Relaxed surfaces of Zr6Al2N (Fm-3m)

Miller indices refer to the conventional cell with roughly a = 8.8 Å. A slab's termination, or an adsorbate's site, needn't be the most stable one. Unless it was free, the lattice is the bulk crystal's, which may come from another functional.

A (100) slab (6 Al, 3 N and 18 Zr atoms), relaxed in r2SCAN with the first 9 atoms held:
27
Lattice="6.2703 0 0 0 6.2703 0 0 0 26.1112" pbc="T T F"
Zr 3.135 3.135 11.934
Zr 0 0 11.987
Al 3.135 0 11.961
Al 0 3.135 11.961
Zr 1.549 1.549 14.177
Zr 4.722 1.549 14.177
N 3.135 3.135 14.177
Zr 1.549 4.722 14.177
Zr 4.722 4.722 14.177
Zr 3.135 3.135 7.505
Zr 0 0 7.609
Al 3.135 0 7.74
Al 0 3.135 7.74
N 0 0 9.744
Zr 1.608 1.608 9.705
Zr 4.662 1.608 9.705
Zr 1.608 4.662 9.705
Zr 4.662 4.662 9.705
Zr 0 0 16.389
Zr 3.135 3.135 16.397
Al 3.135 0 16.461
Al 0 3.135 16.461
Zr 1.546 1.546 18.525
Zr 4.724 1.546 18.525
Zr 1.546 4.724 18.525
Zr 4.724 4.724 18.525
N 0 0 18.813

A (111) slab (4 Al, 2 N and 12 Zr atoms, net moment 5.4 μB), relaxed in r2SCAN:
18
Lattice="6.2703 0 0 -3.1352 5.4302 0 0 0 22.7105" pbc="T T F"
Al 0 0 7.491
Zr 3.135 0.005 7.514
Zr 1.572 2.713 7.514
Zr 4.699 2.713 7.514
N 0 3.62 8.745
Al 3.135 1.81 10.008
Zr 0 1.809 10.114
Zr -1.569 4.526 10.114
Zr 1.569 4.526 10.114
Zr 1.566 0.904 12.597
Zr 4.704 0.904 12.597
Zr 3.135 3.621 12.597
Al 0 3.62 12.702
N 3.135 1.81 13.966
Al 0 0 15.219
Zr -1.564 2.717 15.197
Zr 1.564 2.717 15.197
Zr 0 5.426 15.197

A (311) slab (8 Al, 4 N and 24 Zr atoms, net moment 3.7 μB), relaxed in r2SCAN:
36
Lattice="6.2703 0 0 -3.1352 10.3981 0 0 0 24.374" pbc="T T F"
Zr 3.135 9.722 7.589
Zr 1.526 4.14 7.736
Zr 4.745 4.14 7.736
Al 0 9.326 7.753
N 0 5.625 8.107
Zr 3.135 1.672 8.753
Zr -1.565 7.017 8.836
Zr 1.565 7.017 8.836
Al 0 1.898 8.964
Al 3.135 4.69 10.155
Zr -1.61 9.855 10.16
Zr 1.61 9.855 10.16
Zr 0 4.697 10.29
N 3.135 0.924 10.776
Zr 1.578 2.378 11.514
Zr 4.692 2.378 11.514
Al 0 7.532 11.473
Zr 3.135 7.516 11.531
Zr 3.135 0.046 12.843
Al 0 0.03 12.901
Zr 1.578 5.184 12.86
Zr 4.692 5.184 12.86
N 3.135 6.639 13.598
Zr 0 2.865 14.084
Al 3.135 2.873 14.219
Zr -1.525 8.105 14.214
Zr 1.525 8.105 14.214
Al 0 5.664 15.41
Zr 1.565 0.546 15.538
Zr 4.705 0.546 15.538
Zr 3.135 5.89 15.621
N 0 1.938 16.267
Zr 1.526 3.422 16.638
Zr 4.745 3.422 16.638
Al 3.135 8.635 16.621
Zr 0 8.238 16.785

A (211) slab (12 Al, 6 N and 36 Zr atoms, net moment 8.4 μB), relaxed in r2SCAN:
54
Lattice="6.2703 0 0 0 15.3591 0 0 0 25.8824" pbc="T T F"
Zr 1.536 3.514 7.891
Zr 4.735 3.514 7.891
Zr 3.135 0.889 8.298
Al 0 1.114 8.547
N 0 4.926 8.451
Zr 3.135 9.077 8.5
Al 0 8.663 8.614
Zr 1.565 6.22 9.356
Zr 4.706 6.22 9.356
Zr 1.579 13.896 9.402
Zr 4.692 13.896 9.402
Zr 0 11.255 9.977
Al 3.135 11.44 10.226
N 3.135 15.275 10.181
Al 3.135 3.725 10.34
Zr 0 3.768 10.511
Zr 1.605 8.844 11.053
Zr 4.666 8.844 11.053
Zr 1.577 1.202 11.18
Zr 4.693 1.202 11.18
N 0 10.207 11.877
Al 0 6.362 12.045
Al 0 14.065 11.995
Zr 3.135 6.327 12.086
Zr 3.135 14.056 12.109
Zr 1.534 11.568 12.819
Zr 4.737 11.568 12.819
Zr 1.601 3.791 13.064
Zr 4.669 3.791 13.064
Zr 0 1.303 13.773
Zr 0 9.032 13.796
Al 3.135 8.997 13.838
Al 3.135 1.294 13.888
N 3.135 5.152 14.006
Zr 1.558 14.157 14.703
Zr 4.712 14.157 14.703
Zr 1.531 6.515 14.829
Zr 4.74 6.515 14.829
Zr 3.135 11.591 15.371
Al 0 11.634 15.543
N 0 0.085 15.701
Al 0 3.919 15.657
Zr 3.135 4.104 15.906
Zr 1.556 1.463 16.48
Zr 4.714 1.463 16.48
Zr 1.571 9.139 16.526
Zr 4.7 9.139 16.526
Al 3.135 6.696 17.268
Al 3.135 14.245 17.335
Zr 0 6.283 17.383
N 3.135 10.433 17.431
Zr 0 14.47 17.584
Zr 1.6 11.845 17.992
Zr 4.671 11.845 17.992
